Relaxed structures: amorphous SiO2/HfO2 with an oxide layer of 50% Al and 50% Be

Each slab has the added oxide between SiO2 below and HfO2 above. Learned potentials melted, quenched and relaxed it. DFT then relaxed only its middle, for up to 12 steps.

A slab (Al4Be4Hf24O106Si24), relaxed in r2SCAN:
162
Lattice="10.5 0 0 0 10.5 0 0 0 28" pbc="T T F"
O 4.816 9.271 5.192
O 5.303 1.534 5.318
O 2.946 6.941 5.415
O 7.318 10.379 5.403
O 1.127 8.597 5.506
O 5.71 4.229 5.619
Si 5.718 0.02 5.766
O 1.994 0.681 5.835
O 5.503 6.865 5.9
Si 4.252 7.87 5.908
O 0.053 6.23 5.982
O 7.854 5.862 6.118
Si 1.434 7.113 6.101
O 9.991 10.393 6.109
Si 5.011 2.874 6.2
O 3.381 3.003 6.166
O 0.699 2.908 6.276
Si 1.025 9.971 6.334
Si 8.499 0.38 6.415
O 8.59 2.023 6.393
Si 6.28 5.552 6.406
Si 2.096 2.129 6.591
Si 9.253 5.872 6.95
Si 9.8 2.844 7.123
O 5.594 0.103 7.389
O 3.852 8.416 7.375
O 9.397 4.352 7.489
O 5.571 2.79 7.745
O 1.685 7.072 7.72
O 1.512 9.627 7.864
O 8.112 10.235 7.858
O 6.005 5.307 8.007
O 2.183 1.842 8.196
O 9.069 6.907 8.214
Si 2.499 8.381 8.256
O 10.091 1.973 8.459
Si 6.66 10.375 8.571
Si 5.738 3.947 8.884
O 6.423 8.902 9.245
Si 1.016 1.946 9.313
O 4.168 4.188 9.429
O 6.506 0.983 9.675
Si 9.485 6.74 9.823
O 2.651 8.55 9.824
O 10.028 5.212 10.066
O 1.605 3.324 10.247
O 6.576 3.476 10.167
O 0.973 0.827 10.437
O 0.241 7.639 10.422
O 8.048 7.069 10.5
Si 6.783 8.135 10.642
Si 3.459 3.478 10.696
Si 6.043 2.022 10.779
O 4.402 2.11 10.909
Si 0.168 4.163 11.125
O 5.428 7.323 11.128
Si 1.658 8.174 11.072
O 9.665 2.914 11.266
O 7.287 9.265 11.647
O 2.712 7.258 11.892
Si 0.739 0.436 12.007
O 3.417 4.279 12.026
O 6.971 1.691 12.055
O 1.299 9.428 12.051
O 9.596 0.39 12.322
Si 4.293 7.444 12.319
Al 8.737 2.027 12.407
O 0.661 4.758 12.466
Al 8.478 9.477 12.853
O 1.388 1.536 12.999
Be 4.35 4.717 13.126
O 4.626 8.789 13.108
O 4.496 6.235 13.414
O 9.17 8.041 13.422
Be 6.878 1.237 13.67
O 5.404 3.898 13.906
Be 0.003 4.715 13.867
O 8.145 2.299 14.03
O 8.762 4.761 13.961
O 7.656 10.365 14.143
O 5.397 1.048 14.196
Al 7.001 4.542 14.348
Al 4.615 9.938 14.402
O 6.888 6.317 14.53
Si 1.505 2.166 14.564
O 0.317 3.314 14.733
O 0.316 6.084 14.677
Hf 8.847 6.761 14.83
O 2.961 10.162 14.781
O 3.007 2.633 14.946
Hf 5.105 7.067 15.351
O 0.921 0.983 15.528
O 3.213 7.48 15.544
Hf 4.974 2.557 15.563
O 5.687 8.997 15.57
O 0.669 8.868 15.795
Si 1.762 10.1 15.821
Hf 8.958 3.201 15.871
O 6.909 3.549 15.86
Hf 1.479 6.81 16.07
Hf 7.389 10.176 16.081
O 8.524 8.51 16.269
O 8.832 5.275 16.427
O 5.844 0.909 16.711
O 8.634 1.239 16.704
Be 9.988 8.452 16.767
O 2.135 5.218 16.923
O 5.452 5.901 16.863
O 2.304 10.064 17.318
O 10.402 7.155 17.458
O 4.757 3.047 17.569
O 9.552 3.417 17.878
O 1.997 2.595 18.059
Hf 9.317 5.513 18.322
Hf 5.809 4.682 18.362
Hf 2.253 4.415 18.648
Hf 5.7 1.437 18.683
Hf 2.08 0.846 18.766
Hf 8.907 1.702 18.771
O 7.068 2.923 18.822
O 7.393 0.329 19.067
O 7.492 5.551 19.117
O 0.13 0.541 19.15
O 4.037 5.088 19.242
O 4.001 0.485 19.259
O 0.533 5.183 19.277
O 2.166 1.588 20.872
O 5.662 1.584 20.873
O 9.167 1.583 20.878
O 2.168 6.838 20.879
O 5.664 6.834 20.882
O 9.163 6.834 20.882
O 2.161 4.311 21.074
O 5.662 4.31 21.073
O 9.167 4.307 21.073
O 2.162 9.562 21.077
O 5.665 9.557 21.072
O 9.164 9.558 21.069
Hf 0.413 0.174 21.358
Hf 3.915 0.172 21.36
Hf 7.413 0.173 21.359
Hf 0.414 5.422 21.366
Hf 3.913 5.424 21.367
Hf 7.416 5.424 21.364
Hf 2.163 2.835 22.459
Hf 5.662 2.837 22.457
Hf 9.164 2.837 22.46
Hf 2.163 8.088 22.463
Hf 5.665 8.086 22.464
Hf 9.164 8.09 22.461
O 0.421 1.542 22.832
O 3.915 1.542 22.831
O 7.407 1.545 22.829
O 0.42 6.794 22.836
O 3.914 6.791 22.841
O 7.416 6.794 22.837
O 0.412 3.982 22.892
O 3.91 3.982 22.887
O 7.415 3.984 22.884
O 0.409 9.235 22.886
O 3.915 9.232 22.885
O 7.415 9.235 22.885

A slab (Al4Be4Hf24O106Si24), relaxed in r2SCAN:
162
Lattice="10.5 0 0 0 10.5 0 0 0 28" pbc="T T F"
O 3.835 1.949 5.218
O 5.42 7.312 5.217
O 4.566 9.791 5.3
O 7.179 9.641 5.378
O 4.214 4.76 5.465
O 2.009 0.063 5.652
O 0.617 8.298 5.708
O 9.753 10.49 5.71
O 0.619 5.64 5.844
O 2.869 7.014 5.756
Si 5.799 8.831 5.783
Si 3.579 0.453 5.861
Si 4.319 6.324 5.96
O 7.817 1.751 6.067
Si 3.627 3.347 6.064
Si 8.202 0.136 6.19
O 2.006 3.444 6.242
Si 0.658 9.84 6.206
Si 1.352 7.005 6.304
O 9.778 3.491 6.352
Si 0.667 4.243 6.674
Si 8.435 2.931 7.052
O 3.978 0.544 7.439
O 5.976 8.555 7.376
O 4.425 3.103 7.46
O 7.401 4.099 7.575
O 4.625 6.351 7.563
O 0.725 9.852 7.815
O 8.092 10.269 7.785
O 1.272 7.04 7.938
Si 4.677 1.736 8.298
O 0.771 4.534 8.273
O 8.822 2.155 8.419
Si 5.634 7.336 8.389
O 6.238 1.427 8.622
Si 7.788 0.97 8.833
O 6.863 6.361 8.839
Si 7.035 4.773 9.038
Si 1.33 5.877 9.083
Si 10.394 10.262 9.265
O 0.593 1.208 9.57
O 5.579 4.27 9.627
O 2.857 5.768 9.705
O 4.736 7.77 9.67
O 4.209 2.019 9.829
O 8.778 0.196 9.934
O 8.121 4.388 10.124
O 0.245 9.026 10.199
O 0.446 6.418 10.343
Si 5.072 3.148 10.646
Si 3.657 6.928 10.581
Si 0.361 1.905 11.006
Be 8.106 3.258 11.062
Si 0.834 7.831 11.113
O 2.478 7.906 11.115
O 1.523 3.027 11.173
O 6.505 2.569 11.371
O 9.381 2.526 11.56
O 4.065 3.593 11.825
O 4.529 6.315 11.807
O 0.434 0.783 12.148
Si 2.562 3.328 12.387
O 4.503 0.367 12.547
O 0.288 7.98 12.616
Hf 6.129 1.396 13.065
Al 9.728 1.431 13.197
O 1.883 4.59 13.174
O 9.398 5.454 13.299
O 6.729 5.826 13.28
Si 5.152 6.222 13.31
O 2.636 2.059 13.41
Si 3.237 0.556 13.534
O 2.12 9.907 13.522
O 8.069 1.521 13.826
Al 0.214 4.49 13.787
O 4.956 7.688 14.002
O 10.408 2.745 14.167
Si 8.083 5.721 14.215
O 5.37 2.498 14.312
O 4.289 5.246 14.261
Hf 0.761 8.85 14.331
O 6.686 10.119 14.278
O 9.595 10.226 14.293
Si 8.128 0.193 14.872
O 1.805 7.263 14.911
O 3.861 0.253 15.034
O 8.027 4.428 15.194
O 8.24 7.045 15.166
Hf 5.14 9.113 15.241
Hf 2.635 5.6 15.27
O 0.85 4.609 15.529
Be 5.212 2.473 15.806
Al 0.305 2.964 15.858
O 8.083 0.363 16.411
O 1.181 9.574 16.506
O 1.356 1.873 16.698
O 4.04 2.13 16.747
O 6.384 8.664 16.726
O 6.43 2.576 16.757
O 3.906 9.098 16.889
Hf 2.92 0.454 17.03
O 6.435 5.602 17.044
O 9.556 2.91 17.113
Hf 7.802 3.998 17.109
O 3.3 5.919 17.113
Hf 7.834 7.186 17.153
O 9.171 8.474 17.739
Be 8.124 0.252 17.932
O 9.161 5.637 17.881
Be 2.789 7.016 18.079
Hf 0.307 9.266 18.281
O 9.565 0.447 18.535
Hf 0.318 2.042 18.483
Hf 5.299 2.252 18.461
Hf 5.071 5.636 18.52
Hf 5.304 9.086 18.482
O 4.261 0.41 18.607
Al 0.213 5.582 18.74
O 1.285 7.16 18.655
O 6.838 0.267 18.836
O 1.629 0.419 18.847
O 4.253 3.889 18.793
O 0.998 3.987 18.861
O 4.034 7.431 18.902
O 6.678 7.402 18.941
O 6.883 3.78 18.969
O 0.316 2.121 20.569
O 5.562 2.137 20.567
O 0.32 5.624 20.57
O 5.565 5.627 20.568
O 0.313 9.13 20.563
O 5.563 9.124 20.56
O 2.84 2.131 20.767
O 8.09 2.13 20.762
O 2.843 5.628 20.763
O 8.095 5.625 20.757
O 2.84 9.129 20.755
O 8.087 9.126 20.767
Hf 1.725 0.378 21.049
Hf 6.978 0.379 21.049
Hf 1.728 7.379 21.047
Hf 6.976 7.374 21.049
Hf 1.727 3.879 21.055
Hf 6.974 3.879 21.052
Hf 4.311 9.128 22.143
Hf 9.563 9.125 22.148
Hf 4.311 2.13 22.153
Hf 9.561 2.126 22.151
Hf 4.312 5.629 22.153
Hf 9.56 5.624 22.15
O 0.354 0.374 22.523
O 5.603 0.38 22.516
O 0.354 3.874 22.525
O 5.605 3.881 22.527
O 0.355 7.381 22.517
O 5.605 7.379 22.52
O 3.164 0.377 22.575
O 8.414 0.379 22.576
O 3.163 3.882 22.584
O 8.413 3.879 22.579
O 3.164 7.382 22.574
O 8.414 7.372 22.576

A slab (Al4Be4Hf24O106Si24), relaxed in r2SCAN:
162
Lattice="10.5 0 0 0 10.5 0 0 0 28" pbc="T T F"
O 3.696 0.195 5.207
O 1.957 2.213 5.245
O 0.95 10.071 5.294
O 6.264 9.827 5.408
O 7.103 7.134 5.581
O 8.821 9.131 5.59
Si 2.177 0.62 5.667
O 6.562 4.452 5.675
O 9.173 5.46 5.671
O 1.336 4.87 5.761
O 0.394 7.495 5.922
O 3.919 3.954 6.02
Si 7.304 8.705 6.035
Si 5.102 0.3 6.064
Si 2.313 3.588 6.111
Si 7.601 5.665 6.118
Si 10.387 9.056 6.078
O 5.554 1.892 6.184
Si 0.138 5.901 6.272
Si 5.445 3.518 6.478
O 2.238 0.575 7.276
O 4.855 10.169 7.548
O 6.982 8.707 7.649
O 10.259 9.547 7.621
O 2.057 3.175 7.659
O 7.612 5.646 7.74
O 0.058 5.784 7.886
O 5.776 3.847 8.068
Si 1.889 1.726 8.343
Si 5.565 8.991 8.414
O 4.657 7.613 8.453
O 0.335 1.472 8.74
Si 6.919 4.729 8.872
Si 10.296 10.442 8.95
O 2.142 7.124 9.023
O 8.652 0.442 9.063
Si 0.872 6.106 9.209
O 2.924 1.412 9.527
O 8.178 3.937 9.587
Si 3.667 7.031 9.627
O 1.353 4.639 9.748
O 5.852 9.547 9.868
O 3.735 5.466 10.111
O 6.193 5.389 10.152
O 10.449 6.745 10.391
O 10.255 10.201 10.603
Si 8.825 0.67 10.659
Si 2.557 4.627 10.831
O 3.938 7.825 11.014
O 5.043 1.239 11.137
Si 3.432 1.599 11.053
Si 8.643 3.707 11.143
O 9.122 2.165 11.234
Si 5.966 10.389 11.235
O 3.01 3.178 11.294
O 7.537 0.196 11.505
O 9.852 4.62 11.757
Si 6.143 5.161 11.79
Si 0.128 6.02 11.839
O 2.693 0.593 12.048
O 1.803 5.625 11.99
O 7.408 4.191 12.08
O 6.131 6.728 12.249
Si 4.951 7.858 12.332
O 5.546 9.357 12.4
O 4.944 4.401 12.587
O 0.039 7.016 13.098
O 4.066 7.54 13.614
Hf 2.184 7.027 13.749
O 3.391 2.47 13.931
O 1.673 8.94 13.944
Hf 2.61 0.58 14.021
Si 4.239 3.842 13.981
O 3.106 5.011 14.267
O 0.463 0.607 14.397
Hf 10.151 8.991 14.572
O 4.208 10.481 14.834
O 9.099 2.605 15.039
O 5.351 3.706 15.184
O 8.732 10.444 15.207
O 7.947 4.912 15.254
O 8.428 8.035 15.322
Si 9.771 1.215 15.363
O 1.53 6.583 15.554
Be 6.771 4.045 15.748
Al 2.128 4.893 15.726
Be 5.372 0.037 15.787
O 0.838 3.763 15.879
Al 9.521 4.107 15.921
Al 8.068 6.503 16.064
Be 7.874 9.36 16.202
O 0.211 8.912 16.354
O 6.232 9.336 16.373
O 5.762 1.212 16.753
O 9.579 5.864 16.801
O 10.478 1.206 16.867
O 3.31 4.351 16.863
O 6.521 6.612 16.987
O 2.79 1.846 17.236
O 3.327 6.861 17.249
O 3.202 9.344 17.19
Hf 4.688 2.919 17.325
O 6.808 3.661 17.305
Hf 1.636 8.051 17.394
Hf 4.968 8.065 17.488
Al 1.014 2.755 17.557
O 9.623 3.43 17.621
O 8.298 9.833 17.805
Be 8.208 3.082 18.294
Hf 6.528 0.325 18.438
Hf 10.002 0.206 18.594
Hf 2.985 0.346 18.581
O 1.338 4.297 18.553
Hf 9.887 5.279 18.725
Hf 3.083 5.404 18.654
Hf 6.63 5.42 18.718
O 1.194 9.598 18.726
O 5.042 9.553 18.839
O 4.798 4.291 18.854
O 4.751 1.625 19.035
O 8.192 1.612 19.001
O 1.244 6.82 18.972
O 1.11 1.629 19.075
O 8.298 6.737 19.105
O 4.939 6.843 19.128
O 8.187 4.256 19.319
O 3.005 0.45 20.736
O 6.51 0.45 20.736
O 10.008 0.449 20.737
O 3.013 5.7 20.736
O 6.514 5.7 20.732
O 10.01 5.699 20.735
O 3.014 2.977 20.936
O 6.515 2.978 20.933
O 10.013 2.978 20.934
O 3.013 8.229 20.93
O 6.511 8.227 20.927
O 10.013 8.227 20.93
Hf 1.262 1.865 21.221
Hf 4.765 1.867 21.22
Hf 8.263 1.865 21.222
Hf 1.263 7.116 21.217
Hf 4.762 7.116 21.215
Hf 8.262 7.115 21.215
Hf 3.014 4.451 22.322
Hf 6.515 4.455 22.32
Hf 10.013 4.451 22.322
Hf 3.011 9.703 22.32
Hf 6.511 9.7 22.319
Hf 10.011 9.702 22.32
O 1.26 0.497 22.694
O 4.759 0.498 22.692
O 8.261 0.498 22.697
O 1.262 3.305 22.75
O 4.766 3.308 22.747
O 8.264 3.308 22.747
O 1.263 5.747 22.691
O 4.765 5.748 22.689
O 8.262 5.751 22.693
O 1.261 8.556 22.742
O 4.762 8.556 22.743
O 8.26 8.557 22.739

A slab (Al4Be4Hf24O106Si24), relaxed in r2SCAN:
162
Lattice="10.5 0 0 0 10.5 0 0 0 28" pbc="T T F"
O 8.274 3.358 5.196
O 6.327 1.685 5.277
O 5.627 4.313 5.511
O 10.084 5.055 5.605
O 4.597 10.316 5.637
O 1.891 0.118 5.736
Si 6.782 3.162 5.768
O 0.167 2.249 5.91
O 9.786 10.264 6.037
Si 9.652 3.538 6.052
O 1.067 7.062 6.058
O 9.02 7.674 6.077
O 7.184 9.766 6.139
Si 5.993 0.391 6.205
O 3.271 8.268 6.277
Si 0.534 0.724 6.439
O 3.303 5.57 6.352
Si 10.114 6.482 6.415
Si 3.222 9.884 6.357
Si 8.67 9.215 6.568
Si 4.653 4.762 6.777
Si 2.508 6.942 6.769
O 6.888 3.154 7.396
O 4.352 3.371 7.613
O 9.363 3.619 7.635
O 5.704 0.952 7.729
O 5.41 5.811 7.743
O 3.261 10.345 7.909
O 9.987 6.098 8.007
O 0.81 0.624 8.069
Si 5.638 2.513 8.202
O 8.748 9.251 8.189
O 2.224 7.022 8.362
Si 9.175 4.836 8.674
O 6.569 7.898 8.687
O 7.698 5.417 8.938
Si 6.348 6.304 8.943
Si 2.168 0.381 8.959
Si 7.79 8.749 9.377
O 2.516 1.926 9.466
O 5.821 2.738 9.745
O 2.691 4.773 9.824
Si 2.23 6.373 9.849
O 9.583 4.269 10.141
O 7.22 10.087 10.115
O 2.105 9.854 10.205
Si 2.522 3.242 10.446
O 8.577 7.762 10.358
O 5.731 6.096 10.458
O 0.768 6.457 10.468
O 4.72 9.645 10.575
O 3.172 7.439 10.679
Si 3.28 9.023 11
Al 9.963 7.257 11.181
Si 6.069 10.249 11.229
Si 5.379 2.731 11.284
O 1.166 3.239 11.322
O 3.784 2.924 11.43
Si 10.161 3.773 11.562
O 5.823 1.266 11.82
O 6.125 3.975 11.997
Si 5.595 5.537 11.976
O 9.361 2.607 12.368
O 6.57 9.437 12.528
O 10.097 5.089 12.592
O 4.114 5.502 12.556
O 10.237 8.112 12.576
O 3.189 9.322 12.584
O 6.46 6.395 13.091
Al 3.124 5.536 13.945
Al 0.709 7.802 13.885
O 1.741 4.529 14
O 2.371 7.146 14.004
Si 0.211 4.924 14.139
Si 6.745 9.841 14.089
Hf 8.911 2.203 14.241
O 7.817 0.476 14.421
Be 4.243 1.002 14.46
O 7.215 3.197 14.463
Hf 3.305 8.942 14.487
O 5.189 10.261 14.542
Si 6.293 7.034 14.574
O 1.195 9.264 14.665
O 7.131 8.404 14.784
Be 1.296 0.249 14.878
O 0.056 6.425 14.904
O 4.745 7.5 14.946
O 4.401 2.404 14.98
O 9.909 3.836 14.978
O 2.884 0.482 15.05
O 0.143 1.221 15.172
Hf 5.757 3.763 15.493
O 4.061 5.125 15.471
O 6.734 5.848 15.655
O 2.618 8.253 16.634
O 9.503 8.474 16.67
O 2.157 3.009 16.802
O 8.776 2.578 16.922
Hf 3.89 6.603 16.888
Hf 0.298 7.028 16.914
Hf 3.721 1.658 16.982
O 5.83 2.434 17.006
Hf 0.351 1.879 17.063
Be 6.795 6.254 17.183
O 5.747 7.396 17.346
O 1.933 0.605 17.541
O 1.992 5.882 17.469
Al 7.332 1.707 17.602
O 9.619 5.739 17.672
O 4.324 10.372 17.791
O 7.253 10.468 17.841
O 9.975 0.581 18.24
O 6.993 5.116 18.229
O 4.31 5.154 18.342
Hf 2.394 9.343 18.338
Hf 9.079 9.381 18.324
Hf 2.395 4.149 18.42
Hf 8.876 4.095 18.416
Hf 5.781 9.079 18.424
O 0.379 3.281 18.737
O 0.582 8.268 18.737
O 3.733 2.627 18.832
O 3.918 8.084 18.934
O 7.496 2.675 19.036
Be 5.669 4.742 19.009
O 7.528 8.151 18.978
O 2.19 4.073 20.531
O 5.692 4.077 20.532
O 9.183 4.078 20.533
O 2.19 9.322 20.526
O 5.691 9.326 20.528
O 9.182 9.326 20.527
O 2.193 1.547 20.722
O 5.695 1.549 20.727
O 9.193 1.55 20.725
O 2.193 6.796 20.724
O 5.693 6.798 20.728
O 9.192 6.799 20.726
Hf 0.443 2.662 21.014
Hf 3.943 2.662 21.013
Hf 7.443 2.667 21.016
Hf 0.443 7.91 21.009
Hf 3.945 7.911 21.011
Hf 7.442 7.916 21.013
Hf 2.193 0.075 22.109
Hf 5.694 0.076 22.113
Hf 9.192 0.077 22.112
Hf 2.193 5.325 22.114
Hf 5.694 5.327 22.117
Hf 9.191 5.328 22.117
O 0.445 1.222 22.538
O 3.942 1.222 22.539
O 7.444 1.224 22.54
O 0.442 4.032 22.485
O 3.943 4.031 22.487
O 7.441 4.033 22.495
O 0.444 6.474 22.539
O 3.942 6.474 22.541
O 7.444 6.475 22.542
O 0.44 9.281 22.479
O 3.942 9.281 22.482
O 7.441 9.283 22.489

A slab (Al4Be4Hf24O106Si24), relaxed in r2SCAN:
162
Lattice="10.5 0 0 0 10.5 0 0 0 28" pbc="T T F"
O 0.204 5.222 5.148
O 10.432 10.447 5.05
O 2.629 0.649 5.151
O 7.85 9.579 5.174
O 0.784 2.546 5.329
O 2.8 4.302 5.268
O 8.093 5.905 5.339
O 5.471 4.987 5.38
O 6.049 7.687 5.533
O 9.876 7.841 5.502
O 5.212 10.276 5.547
Si 1.084 0.961 5.632
Si 1.238 4.073 5.729
Si 9.383 9.387 5.743
Si 6.55 6.152 5.846
Si 9.622 6.257 5.849
O 4.524 2.376 5.864
Si 6.425 9.243 5.931
Si 4.026 0.804 6.02
Si 4.257 4.004 5.963
O 1.032 0.646 7.22
O 1.184 4.244 7.341
O 9.28 9.691 7.349
O 6.723 6.075 7.441
O 4.113 4.438 7.521
O 9.85 6.064 7.467
O 6.734 9.429 7.533
O 3.598 0.367 7.553
Si 2.177 0.593 8.342
Si 8.024 10.09 8.297
O 7.815 1.216 8.387
Si 0.467 5.274 8.361
O 5.628 2.714 8.667
Si 4.674 4 8.951
Si 6.692 6.145 9.053
O 1.483 6.246 9.13
O 1.966 1.95 9.16
O 2.006 9.836 9.328
Si 6.952 2.119 9.397
O 10.232 4.372 9.485
O 5.682 5.031 9.627
O 8.13 5.873 9.733
O 6.05 7.457 9.72
O 8.23 9.699 9.865
O 7.91 3.263 9.966
O 3.451 3.873 9.99
Si 8.841 4.523 10.277
Si 2.709 2.517 10.468
Si 1.965 6.596 10.643
O 3.568 6.654 10.596
O 6.507 1.223 10.688
O 3.943 1.474 10.691
Si 1.422 9.603 10.803
Si 4.979 7.367 10.949
O 1.315 8.031 11.038
O 4.628 8.962 11.01
O 10.492 10.307 10.985
Si 8.958 9.92 11.299
Si 5.235 1.466 11.634
O 1.768 2.657 11.711
O 1.359 5.651 11.798
O 9.117 4.609 11.873
O 8.841 8.425 11.959
O 2.412 10.206 11.955
O 5.541 6.726 12.322
Si 3.904 9.639 12.252
O 5.366 2.834 12.476
O 8.552 0.41 12.56
O 4.92 0.315 12.76
Be 1.381 2.429 13.121
Hf 10.491 5.167 13.12
O 3.682 8.49 13.345
Si 8.875 7.997 13.485
O 0.606 1.206 13.789
O 10.299 7.149 13.817
Al 6.109 6.476 13.928
O 1.056 3.764 13.964
O 7.639 7.238 14.039
Hf 4.879 3.08 14.324
O 6.454 4.681 14.28
Hf 9.273 0.804 14.397
O 2.971 2.226 14.386
O 9.353 9.218 14.526
O 9.173 4.947 14.813
O 8.177 2.53 14.922
Be 2.275 3.639 14.888
O 3.642 4.566 14.899
Si 7.828 4.178 15.072
Al 0.199 8.204 15.196
Hf 3.636 8.312 15.243
Hf 2.072 0.597 15.291
O 1.673 9.095 15.265
O 5.278 7.164 15.421
O 4.065 10.218 15.631
O 5.637 1.924 15.743
O 2.268 6.776 15.946
O 0.184 0.586 16.131
Al 3.083 5.286 16.414
O 8.092 0.447 16.556
O 1.871 3.918 16.551
O 7.205 4.04 16.605
Al 7.615 2.192 16.763
O 10.33 7.83 16.85
O 2.739 1.192 17.045
O 7.367 8.109 16.977
Hf 4.795 0.964 17.314
O 4.487 5.598 17.437
Be 7.477 9.71 17.443
Be 2.502 2.665 17.539
O 3.659 8.314 17.463
O 9.239 2.53 17.647
Hf 5.516 7.497 17.653
Hf 1.754 7.797 17.749
O 9.249 5.549 17.815
O 4.05 2.951 17.886
Hf 0.042 4.128 17.86
Hf 9.928 0.546 17.956
O 6.445 2.126 18.141
Hf 5.692 4.057 18.127
Hf 8.802 7.407 18.139
O 5.963 9.777 18.142
O 1.41 5.94 18.37
O 1.208 2.48 18.468
O 1.024 9.566 18.491
O 6.802 6.139 18.615
O 8.666 9.561 18.563
O 5.089 7.787 19.836
O 10.391 4.288 19.979
O 5.117 4.461 20.023
O 10.203 7.565 19.975
O 10.313 0.773 20.081
O 2.342 7.799 20.14
O 5.154 0.834 20.197
O 2.42 4.337 20.2
O 2.359 0.681 20.286
Hf 1.519 2.545 20.427
Hf 1.313 6 20.446
Hf 6.346 9.494 20.433
O 7.614 4.038 20.489
Hf 1.231 9.496 20.51
Hf 6.555 5.864 20.617
O 7.59 7.89 20.66
O 7.665 0.406 21.085
Hf 6.466 2.343 21.575
Hf 3.829 7.772 21.554
Hf 9.193 4.223 21.673
Hf 3.949 4.473 21.709
Hf 9.251 7.565 21.711
Hf 3.881 0.586 21.807
Hf 9.426 0.886 21.806
O 3.105 2.55 21.878
O 0.19 2.549 21.953
O -0.001 5.976 22.015
O 2.686 6.09 22.044
O 5.178 6.302 21.991
O 5.124 9.309 22.003
O 8.059 5.916 22.134
O 2.575 9.433 22.116
O 10.098 9.46 22.159
O 8.277 2.496 22.515
O 5.637 3.829 22.495
O 5.407 1.276 22.815

A slab (Al4Be4Hf24O106Si24), relaxed in r2SCAN:
162
Lattice="10.5 0 0 0 10.5 0 0 0 28" pbc="T T F"
O 8.019 7.15 5.192
O 6.321 9.27 5.298
O 5.318 6.712 5.444
O 8.17 0.663 5.648
O 4.869 4.063 5.585
O 5.598 1.404 5.82
O 0.346 6.641 5.84
Si 6.573 7.713 5.771
O 3.066 2.214 5.998
Si 6.651 0.181 6.085
O 2.818 5.676 6.091
O 0.367 1.914 6.236
Si 4.449 5.534 6.185
Si 9.285 6.987 6.231
Si 4.62 2.615 6.318
O 8.524 3.012 6.417
Si 9.27 1.555 6.513
O 1.88 10.378 6.563
Si 1.857 1.486 6.795
Si 1.638 6.504 6.842
O 9.398 8.479 6.883
O 8.886 5.684 7.113
O 2.342 7.92 7.161
O 6.735 7.722 7.39
Si 8.494 4.187 7.53
O 6.513 10.289 7.683
O 9.37 0.597 7.836
O 4.791 5.529 7.78
Si 1.972 9.331 7.796
O 4.869 2.918 7.919
Si 9.541 9.507 8.139
O 7.057 4.287 8.23
O 1.124 5.967 8.308
O 2.27 1.735 8.383
Si 6.81 8.898 8.5
O 9.59 3.572 8.558
Si 5.484 4.293 8.575
O 0.569 9.319 8.633
O 3.149 9.835 8.788
O 8.347 9.032 9.105
Si 2.667 0.637 9.661
O 5.946 8.788 9.831
Si 1.009 6.028 9.92
Si 9.465 3.993 10.131
O 5.072 4.604 10.095
O 9.968 5.572 10.271
O 1.387 7.508 10.46
O 1.928 4.858 10.634
O 3.702 1.367 10.678
O 8.011 3.713 10.728
O 1.704 10.31 10.768
O 7.42 6.957 11.007
O 10.494 3.156 11.068
Si 6.673 8.371 11.239
Si 1.494 8.819 11.441
Si 4.808 4.811 11.64
Si 1.249 3.901 11.801
O 7.67 9.429 11.955
Si 3.518 1.935 12.214
Be 8.004 3.332 12.186
O 3.89 6.028 12.222
O 5.385 8.175 12.19
O 2.078 2.621 12.298
O 4.508 3.302 12.251
Al 7.732 5.941 12.344
O 0.138 8.878 12.329
O 2.764 8.476 12.43
O 6.19 5.022 12.495
Si 4.058 7.566 12.806
O 7.045 2.269 12.885
O 8.665 4.566 12.991
O 0.919 4.826 13.063
Hf 9.01 8.986 13.366
O 3.775 0.96 13.461
O 8.064 7.164 13.639
Si 7.04 1.053 14.005
O 8.537 0.455 14.149
Hf 5.813 3.699 14.11
Al 10.054 4.712 14.097
O 6.011 10.354 14.186
O 4.279 7.806 14.433
O 3.959 3.948 14.698
Hf 4.139 10.038 15.005
O 10.01 3.297 15.066
O 6.837 4.932 15.082
O 6.594 2.132 15.239
O 9.793 6.126 15.159
O 9.986 9.302 15.207
Al 7.904 6.292 15.271
Be 0.774 10.174 15.524
Be 9.148 0.217 15.63
O 2.272 10.055 15.706
Be 5.177 7.347 15.837
O 0.012 0.958 16.101
O 6.738 7.423 16.065
Hf 3.06 4.213 16.34
Si 0.101 2.576 16.356
O 1.662 2.898 16.601
O 1.766 5.862 16.627
O 4.932 0.478 16.741
O 4.549 5.936 16.748
O 8.03 0.532 16.802
O 4.443 8.503 16.752
O 8.398 5.843 17.07
Hf 10.391 6.77 17.058
Hf 6.351 1.837 17.23
O 4.517 3.276 17.432
Hf 3.037 7.205 17.574
O 1.193 8.258 17.57
O 9.72 3.071 17.658
Al 7.371 7.318 17.736
O 8.973 8.215 17.741
O 6.885 3.506 18.293
Hf 8.677 4.475 18.518
Hf 5.192 4.839 18.489
O 6.644 8.732 18.537
Hf 4.881 9.757 18.453
Hf 8.392 9.979 18.474
Hf 1.65 9.995 18.569
O 10.28 0.243 18.918
O 3.238 0.637 18.92
O 6.616 0.721 18.937
O 10.194 5.859 18.861
O 6.783 6.056 18.938
O 3.445 5.83 18.98
O 3.245 8.631 18.988
O 1.514 4.686 20.615
O 5.01 4.688 20.617
O 8.519 4.69 20.617
O 1.51 9.938 20.61
O 5.019 9.939 20.611
O 8.514 9.94 20.61
O 1.518 1.966 20.798
O 5.013 1.966 20.803
O 8.515 1.966 20.803
O 1.515 7.212 20.808
O 5.014 7.214 20.805
O 8.513 7.215 20.806
Hf 3.264 0.848 21.089
Hf 6.764 0.849 21.091
Hf 10.266 0.847 21.09
Hf 3.264 6.095 21.1
Hf 6.763 6.098 21.097
Hf 10.264 6.096 21.1
Hf 1.517 3.43 22.196
Hf 5.013 3.431 22.198
Hf 8.517 3.431 22.196
Hf 1.514 8.681 22.194
Hf 5.015 8.683 22.194
Hf 8.514 8.686 22.195
O 3.264 2.278 22.623
O 6.764 2.284 22.619
O 10.268 2.281 22.616
O 3.26 4.722 22.573
O 6.764 4.725 22.568
O 10.269 4.724 22.574
O 3.266 7.532 22.626
O 6.763 7.535 22.623
O 10.262 7.534 22.623
O 3.262 9.972 22.557
O 6.766 9.978 22.566
O 10.263 9.976 22.565
